Relaxed point defects in BaPt3Al2 (P6/mmm)

Each is one defect in a periodic cell, named by the atoms that it adds and removes. Nearby atoms may have rearranged, and its site needn't be the most stable one. Unless it was free, the lattice is the bulk crystal's, which may come from another functional.

One Pt vacancy (Al18Ba9Pt26), relaxed in r2SCAN:
53
Lattice="0 10.0586 0 8.711 -5.0293 0 0 0 -11.7189" pbc="T T T"
Ba 0.026 0 -11.71
Ba 5.781 0 -11.71
Al 2.904 1.742 -11.7
Al 2.904 8.317 -11.7
Pt 7.259 -2.515 -9.766
Pt 8.616 0 -9.766
Pt 7.259 2.515 -9.766
Pt 1.486 2.575 -9.766
Pt 4.322 2.575 -9.766
Pt 5.902 5.029 -9.766
Pt 1.486 7.484 -9.766
Pt 4.322 7.484 -9.766
Al 5.82 -3.351 -7.799
Al 8.698 -1.678 -7.799
Ba 0.026 0 -7.822
Ba 5.781 0 -7.822
Al 2.904 1.742 -7.832
Al 8.698 1.678 -7.799
Al 5.82 3.351 -7.799
Ba 2.904 5.029 -7.802
Al 2.904 8.317 -7.832
Pt 2.904 0 -6.014
Pt 8.699 0 -5.865
Pt 5.819 5.029 -5.865
Pt 7.259 -2.515 -5.846
Pt 1.453 2.518 -5.838
Pt 4.354 2.518 -5.838
Pt 7.259 2.515 -5.846
Pt 1.453 7.541 -5.838
Pt 4.354 7.541 -5.838
Al 2.904 -1.584 -3.906
Ba 5.817 0 -3.906
Al 2.904 1.584 -3.906
Al 0.009 3.358 -3.906
Al 5.799 3.358 -3.906
Ba 2.904 5.029 -3.906
Ba 8.702 5.029 -3.906
Al 0.009 6.701 -3.906
Al 5.799 6.701 -3.906
Pt 7.259 -2.515 -1.966
Pt 1.453 2.518 -1.975
Pt 4.354 2.518 -1.975
Pt 7.259 2.515 -1.966
Pt 1.453 7.541 -1.975
Pt 4.354 7.541 -1.975
Pt 8.699 0 -1.948
Pt 5.819 5.029 -1.948
Pt 2.904 0 -1.799
Al 5.82 -3.351 -0.013
Al 8.698 -1.678 -0.013
Al 8.698 1.678 -0.013
Al 5.82 3.351 -0.013
Ba 2.904 5.029 -0.011
